Relaxed surfaces of TaOI2 (C2/m)

Miller indices refer to the conventional cell with roughly a = 15.1 Å, b = 3.8 Å, c = 7.5 Å, beta = 105.0°. A slab's termination, or an adsorbate's site, needn't be the most stable one. Unless it was free, the lattice is the bulk crystal's, which may come from another functional.

A (100) slab (8 I, 4 O and 4 Ta atoms), relaxed in r2SCAN+rVV10:
16
Lattice="3.8643 0 0 0 7.4611 0 0 0 26.9563" pbc="T T F"
I 0 3.388 7.434
I 0 7.124 7.871
Ta 0 1.859 9.748
Ta 0 4.926 9.742
O 1.932 4.978 9.743
O 1.932 1.805 9.754
I 0 7.116 11.628
I 0 3.402 12.051
I 1.932 1.341 14.905
I 1.932 5.088 15.328
O 0 2.938 17.202
Ta 1.932 2.885 17.208
O 0 7.227 17.214
Ta 1.932 7.279 17.214
I 1.932 5.08 19.085
I 1.932 1.355 19.522
